Relaxed structures from a DFT study of interstitial Si in In4AsP3 (P-43m)

They can include metastable forms and reference structures, such as a clean host or a free molecule. Learned potentials proposed many of the starting structures, and made any amorphous part.

A periodic cell (As6In24P18Si, charge +3, net moment 1 μB), relaxed in DD-RSH-CAM:
49
Lattice="-5.9341 -5.9341 5.9341 -5.9341 5.9341 5.9341 -5.9341 0 -11.8683" pbc="T T T"
In -7.659 1.496 -7.451
P -8.885 -2.916 -6.043
As -5.899 0.047 -6.025
P -8.985 3.012 -5.931
In -10.359 -4.418 -4.671
In -10.419 1.493 -4.487
In -7.506 -1.556 -4.414
In -4.474 1.496 -4.271
P -2.963 -0.017 -2.96
P -8.887 0.064 -3.04
P -11.916 2.93 -3.031
P -11.769 -3.077 -2.882
P -5.976 3.008 -2.928
In -13.403 1.49 -1.568
Si -10.393 -4.439 -1.528
In -4.394 -1.516 -1.494
In -10.386 -1.297 -1.53
In -7.437 1.49 -1.511
In -10.389 4.221 -1.52
P -9.031 -3.077 -0.149
As -5.97 -0.055 -0.044
As -11.937 0.061 0.034
P -8.878 2.926 0.004
In -13.382 -1.546 1.475
In -7.437 -1.51 1.517
In -1.538 -1.511 1.481
In -10.332 1.489 1.503
In -4.505 1.49 1.472
In -7.463 4.421 1.504
P -5.961 -3.014 2.919
P -3.03 -0.02 2.898
P -5.981 2.933 2.945
P -11.807 3.02 2.898
P -8.924 -0.041 2.95
P -14.955 0.107 3.049
In -4.487 -1.507 4.344
In -7.457 -4.42 4.407
In -10.346 -1.508 4.45
In -13.169 1.517 4.388
In -7.459 1.466 4.413
In -4.489 4.415 4.363
P -8.927 -3.018 5.929
As -5.951 -0.059 5.916
P -8.897 2.937 5.915
As -5.983 5.898 5.88
As -11.854 -0.034 5.958
In -7.512 -1.512 7.391
In -10.342 1.495 7.421
P -8.917 -0.038 8.892

A periodic cell (As6In24P18Si, charge +2), relaxed in DD-RSH-CAM:
49
Lattice="-5.9341 -5.9341 5.9341 -5.9341 5.9341 5.9341 -5.9341 0 -11.8683" pbc="T T T"
In -7.473 1.506 -7.461
As -5.892 0.058 -5.984
P -8.935 2.934 -5.954
P -8.833 -3.022 -5.861
As -11.865 -0.028 -5.934
In -10.542 -4.415 -4.419
In -7.437 -1.32 -4.431
In -10.394 1.498 -4.443
P -2.965 -0.018 -2.967
P -11.859 3.003 -3.016
P -11.926 -2.916 -2.94
P -8.932 0.06 -2.931
P -5.908 2.935 -2.941
In -13.361 1.503 -1.66
In -10.321 -1.546 -1.534
In -4.413 -1.51 -1.505
In -7.417 1.506 -1.48
In -10.361 4.407 -1.516
In -7.449 -4.42 -1.333
As -11.894 0.02 0.027
As -5.935 -0.025 -0.001
P -8.85 3.012 -0.019
P -8.917 -2.926 0.061
In -10.34 -4.439 1.532
In -13.368 -1.673 1.499
In -1.538 -1.493 1.471
Si -13.359 1.498 1.494
In -10.199 1.507 1.495
In -4.429 1.487 1.506
In -7.412 4.429 1.547
In -7.411 -1.488 1.553
P -14.774 0.06 2.904
P -11.94 2.912 2.901
P -5.927 -2.975 2.982
P -8.874 -0.009 3.01
P -2.963 -0.018 2.962
P -5.918 2.95 2.97
In -7.464 -4.416 4.419
In -10.358 -1.511 4.432
In -4.426 -1.509 4.414
In -7.415 1.516 4.442
P -8.92 -2.984 5.933
P -8.908 2.957 5.92
As -5.961 5.914 5.89
As -11.839 -0.023 5.968
In -7.48 -1.501 7.408
In -10.363 1.534 7.441
P -8.927 -0.01 8.871
In -10.357 -1.511 10.347

A periodic cell (As6In24P18Si, charge +1, net moment 1 μB), relaxed in DD-RSH-CAM:
49
Lattice="-5.9341 -5.9341 5.9341 -5.9341 5.9341 5.9341 -5.9341 0 -11.8683" pbc="T T T"
In -7.388 1.411 -7.373
P -9.009 -2.983 -6.103
As -11.826 -0.012 -5.974
P -8.868 2.987 -5.981
As -6.218 -0.233 -5.733
In -10.519 -4.574 -4.846
In -4.584 1.411 -4.563
In -13.283 -1.557 -4.474
In -10.357 1.563 -4.495
In -7.841 -1.882 -4.104
P -2.999 0.037 -3.083
P -14.761 -0.054 -3.028
P -11.845 3.011 -3.014
P -11.745 -3.071 -2.91
P -8.969 0.103 -2.948
Si -9.477 -3.53 -2.445
In -13.398 1.573 -1.618
In -7.418 1.576 -1.575
In -4.365 -1.463 -1.548
In -10.546 -1.134 -1.389
In -10.506 4.496 -1.412
P -9.031 -3.074 -0.189
As -5.934 0.018 -0.104
P -8.91 3.001 -0.075
As -12.06 0.204 0.155
In -7.444 -1.544 1.331
In -4.414 1.491 1.42
In -10.277 1.558 1.501
In -7.487 4.359 1.525
In -13.473 -1.469 1.559
P -5.934 -2.972 2.825
P -11.853 -2.934 2.884
P -8.852 -0.052 2.867
P -2.937 0.042 2.902
P -5.925 2.899 2.907
P -11.775 2.947 2.995
P -14.984 0.138 3.058
In -7.452 -4.409 4.274
In -10.262 -1.57 4.339
In -4.461 -1.458 4.272
In -7.423 1.45 4.38
In -13.01 1.359 4.526
As -6.092 5.746 5.696
P -8.825 -3.003 5.887
P -8.894 2.929 5.86
As -11.716 -0.217 6.034
In -10.29 1.475 7.406
In -7.496 4.377 7.417
In -10.312 -1.579 10.239

A periodic cell (As6In24P18Si), relaxed in DD-RSH-CAM:
49
Lattice="-5.9341 -5.9341 5.9341 -5.9341 5.9341 5.9341 -5.9341 0 -11.8683" pbc="T T T"
In -7.402 1.408 -7.283
P -8.729 -2.722 -6.49
As -11.78 -0.041 -5.968
P -8.865 3.018 -5.924
In -10.34 -4.433 -5.646
As -6.269 -0.228 -5.613
In -13.179 -1.676 -4.471
In -10.29 1.508 -4.47
In -4.635 1.479 -4.5
In -13.308 4.468 -4.425
In -7.962 -2.013 -4.076
Si -9.77 -3.941 -3.303
P -14.667 -0.113 -3.067
P -3.081 0.002 -3.086
P -11.727 3.038 -3.043
P -9.009 0.01 -2.873
P -11.773 -3.024 -2.707
In -13.222 1.502 -1.716
In -4.412 -1.495 -1.508
In -7.482 1.532 -1.526
In -10.476 -1.351 -1.274
In -7.326 -4.427 -1.243
In -10.551 4.429 -1.233
As -5.965 -0.003 -0.055
P -8.936 2.931 0.048
P -8.995 -2.967 0.067
As -12.025 0.144 0.168
In -4.408 1.539 1.332
In -7.471 -1.502 1.474
In -7.474 4.381 1.543
In -10.36 1.531 1.616
In -13.555 -1.377 1.659
P -5.891 -2.968 2.836
P -2.873 0.18 2.815
P -5.92 2.861 2.889
P -11.942 -2.901 2.964
P -8.873 -0.007 2.989
P -11.869 2.92 3.093
P -14.903 0.022 3.405
In -4.433 -1.316 4.107
In -7.52 -4.404 4.182
In -4.327 4.289 4.236
In -10.354 -1.504 4.403
In -7.406 1.481 4.456
As -6.109 5.716 5.5
P -8.815 -2.966 5.83
P -8.837 2.998 5.929
As -11.774 -0.093 6.07
In -10.22 1.47 7.429

A periodic cell (As6In24P18Si, charge -1, net moment 1 μB), relaxed in DD-RSH-CAM:
49
Lattice="-5.9341 -5.9341 5.9341 -5.9341 5.9341 5.9341 -5.9341 0 -11.8683" pbc="T T T"
In -10.283 -1.582 -7.392
In -7.527 1.342 -7.351
P -8.825 -3.046 -5.921
As -11.832 -0.051 -5.931
As -5.896 -0.103 -5.89
P -8.981 2.793 -5.796
In -10.353 -4.562 -4.543
In -13.311 4.377 -4.46
In -7.408 -1.592 -4.374
In -10.407 1.398 -4.267
P -2.923 -0.079 -3.003
P -5.898 2.91 -3.025
P -8.822 -0.057 -2.903
P -11.869 2.947 -2.919
Si -11.398 -3.303 -2.616
P -13.257 -2.155 -2.437
In -16.081 -1.642 -1.616
In -13.372 1.425 -1.555
In -4.385 -1.548 -1.535
In -7.376 1.496 -1.51
In -10.3 4.405 -1.527
In -10.074 -1.601 -1.322
As -11.832 -0.09 -0.054
As -5.876 -0.036 -0.014
P -8.87 2.921 -0.009
P -8.675 -3.06 0.179
In -13.356 -1.612 1.442
In -10.308 -4.487 1.493
In -10.395 1.47 1.457
In -4.359 1.46 1.493
In -7.385 4.364 1.481
In -7.366 -1.446 1.596
P -14.778 -0.085 2.901
P -2.948 -0.107 2.938
P -5.867 2.912 2.929
P -5.946 -2.923 3.043
P -8.893 0.041 2.961
P -11.838 2.893 3.002
In -10.368 -1.527 4.322
In -7.381 -4.534 4.387
In -13.371 1.417 4.411
In -7.371 1.49 4.42
P -8.963 -3.078 5.754
As -5.855 5.769 5.808
As -11.826 -0.047 5.91
P -8.862 2.949 5.897
In -7.758 -1.384 7.151
In -10.482 1.655 7.374
P -9.052 0.185 8.788

A periodic cell (As6In24P18Si, charge -2), relaxed in DD-RSH-CAM:
49
Lattice="-5.9341 -5.9341 5.9341 -5.9341 5.9341 5.9341 -5.9341 0 -11.8683" pbc="T T T"
P -8.807 -0.072 -8.902
In -10.254 -1.571 -7.44
In -7.386 1.219 -7.175
P -8.873 -3.073 -5.916
P -8.9 2.74 -5.764
As -5.86 -0.288 -5.711
In -10.46 -4.56 -4.544
In -13.247 4.438 -4.494
In -4.383 1.426 -4.408
In -7.49 -1.69 -4.285
In -10.385 1.384 -4.271
P -2.888 -0.057 -2.977
P -5.916 2.896 -2.998
P -11.864 2.938 -2.935
P -8.884 -0.114 -2.847
Si -11.611 -3.429 -2.585
P -13.226 -1.932 -2.566
In -15.779 -1.794 -1.804
In -4.382 -1.533 -1.554
In -13.41 1.416 -1.6
In -7.395 1.453 -1.491
In -10.307 4.36 -1.498
In -10.23 -1.701 -1.365
As -11.871 -0.077 -0.049
As -5.846 -0.031 0.002
P -8.859 2.897 0.025
P -8.733 -3.055 0.171
In -13.371 -1.592 1.483
In -10.433 1.469 1.474
In -4.292 1.478 1.492
In -7.368 4.382 1.486
In -7.42 -1.413 1.573
P -14.843 -0.08 2.918
P -5.828 2.931 2.893
P -5.998 -2.868 3.034
P -8.918 0.06 2.976
P -11.861 2.851 3.07
In -10.34 -1.569 4.339
In -7.302 -4.555 4.44
In -13.42 1.38 4.445
In -7.358 1.551 4.375
As -5.708 5.658 5.694
P -8.867 -3.031 5.788
As -5.85 0.024 5.846
As -11.82 -0.055 5.894
P -8.842 3 5.879
In -7.794 -1.118 7.096
In -10.57 1.775 7.293
P -9.173 0.35 8.725

A periodic cell (As6In24P18Si, charge +4), relaxed in DD-RSH-CAM:
49
Lattice="-5.9341 -5.9341 5.9341 -5.9341 5.9341 5.9341 -5.9341 0 -11.8683" pbc="T T T"
In -7.536 1.523 -7.51
In -10.198 -1.731 -7.386
As -6.121 -0.109 -6.065
P -8.851 -3.22 -5.958
P -9.026 2.887 -6.002
In -4.659 1.421 -4.574
In -10.475 -4.505 -4.474
In -7.548 -1.608 -4.471
In -10.475 1.429 -4.513
P -3.075 0.002 -3.143
P -11.992 2.899 -3.102
P -11.865 -2.892 -2.985
P -9.151 -0.226 -2.956
P -6.079 2.862 -3.041
Si -10.516 -1.568 -1.68
In -4.543 -1.52 -1.698
In -13.387 1.334 -1.679
In -7.642 1.434 -1.578
In -10.492 4.363 -1.644
P -9.302 -3.057 -0.419
As -11.833 -0.232 -0.217
As -6.061 -0.064 -0.065
As -0.127 0.003 -0.116
P -9.038 2.938 -0.128
In -7.835 -1.739 1.095
In -4.375 1.645 1.25
In -10.421 1.421 1.325
In -13.456 -1.614 1.382
In -1.592 -1.507 1.42
In -7.573 4.354 1.379
P -6.096 -2.897 2.792
P -14.933 -0.112 2.816
P -8.951 -0.078 2.839
In -6.105 -0.126 2.833
P -11.929 2.855 2.831
P -3.106 0 2.871
P -6.062 2.857 2.868
In -13.498 1.42 4.218
In -7.548 -4.454 4.27
In -10.535 -1.53 4.309
In -4.546 4.35 4.375
In -7.73 1.646 4.495
P -8.898 -2.884 5.741
As -6.008 -0.068 5.734
As -12.026 -0.014 5.837
P -9.136 3.055 5.932
In -7.512 -1.492 7.375
In -10.505 1.455 7.354
P -9.056 -0.068 8.802
